Relaxed point defects in SrNb8O14 (Pbam)

Each is one defect in a periodic cell, named by the atoms that it adds and removes. Nearby atoms may have rearranged, and its site needn't be the most stable one. Unless it was free, the lattice is the bulk crystal's, which may come from another functional.

One interstitial S atom (Nb32O56SSr4, net moment 2 μB), relaxed in r2SCAN with the lattice free:
93
Lattice="-9.2616 0.0246 -5.9908 9.2597 -0.0253 -5.9878 0.0285 -10.2769 5.9886" pbc="T T T"
O -0.052 -0.077 -10.1
O 0.022 -5.132 -8.975
O -2.423 -1.805 -8.978
Nb 0.912 -1.414 -8.975
O -0.055 -0.077 -7.853
O -2.385 -4.225 -7.454
O -4.534 -2.576 -7.464
O 0.036 -2.582 -7.483
O 2.347 -0.951 -7.467
Nb -1.156 -5.894 -7.401
Nb 1.158 -4.274 -7.38
Nb 5.833 -0.777 -7.368
Nb -3.403 -0.723 -7.368
Nb 1.158 -6.797 -6.014
O -2.404 -6.614 -5.988
Sr -4.623 -5.083 -5.956
Sr 4.639 -5.105 -6.007
O 2.462 -3.543 -6.005
Nb -1.085 -3.385 -5.97
Nb -5.692 -1.666 -5.957
Nb 3.57 -1.691 -6.007
O -2.146 -1.517 -5.974
O 7.117 -1.542 -5.992
O -0.062 -7.713 -4.648
Nb -1.089 -5.974 -4.578
O 2.478 -5.983 -4.562
Nb 1.205 -4.356 -4.613
Nb -3.427 -0.752 -4.597
Nb 5.858 -0.748 -4.596
O 4.642 -7.66 -4.486
O -4.651 -7.609 -4.512
O 6.88 -4.25 -4.512
O -2.357 -4.238 -4.501
O -9.222 -2.557 -4.478
O -4.499 -2.586 -4.514
O 4.729 -2.602 -4.501
O 0.101 -2.506 -4.499
O -6.912 -0.927 -4.493
O 2.283 -0.882 -4.47
O -2.278 -9.287 -4.441
O -4.572 -10.26 -2.989
Nb -0.774 -8.913 -2.989
S 1.944 -8.491 -2.987
O -1.839 -7.066 -2.992
O 7.125 -6.951 -2.99
Nb -5.7 -6.751 -2.989
Nb 3.667 -6.801 -2.987
O -4.564 -5.105 -2.989
O 0.059 -5.114 -2.988
O 4.649 -5.12 -2.987
Nb -3.465 -3.451 -2.988
Nb 5.724 -3.412 -2.985
O 2.218 -3.308 -2.984
O -7.255 -3.13 -2.984
O -2.432 -1.807 -2.989
Nb 1.173 -1.716 -2.986
O 7.085 -9.353 -1.478
O -2.28 -9.285 -1.538
O 4.642 -7.658 -1.487
O -4.651 -7.609 -1.465
O -6.814 -5.951 -1.521
O -2.359 -4.239 -1.474
O -4.498 -2.585 -1.462
O 0.1 -2.506 -1.471
O 2.283 -0.881 -1.501
Nb 3.501 -9.51 -1.367
Nb -5.711 -9.448 -1.39
Nb -1.101 -5.979 -1.408
O 2.474 -5.982 -1.414
Nb 1.199 -4.355 -1.358
O -0.065 -7.712 -1.332
O -6.988 -8.67 -0.041
Nb 5.797 -8.551 0.036
Nb -3.465 -8.526 -0.022
Nb 1.154 -6.795 0.037
O -2.406 -6.61 0.007
O 2.46 -3.543 0.033
Nb -1.085 -3.383 0
O 2.272 -8.694 0.055
Sr 0.109 -10.201 0.399
Nb -5.759 -9.486 1.381
Nb 3.55 -9.473 1.403
Nb -1.149 -5.894 1.422
Nb 1.162 -4.273 1.413
O -2.174 -9.329 1.49
O 0.001 -7.698 1.531
O 2.448 -5.977 1.534
O -4.545 -10.239 3.001
O 0.044 -10.24 3.002
Nb -1.044 -8.563 3
O 2.547 -8.431 3.002
O 0.001 -7.697 4.469
Sr 0.107 -10.197 5.603
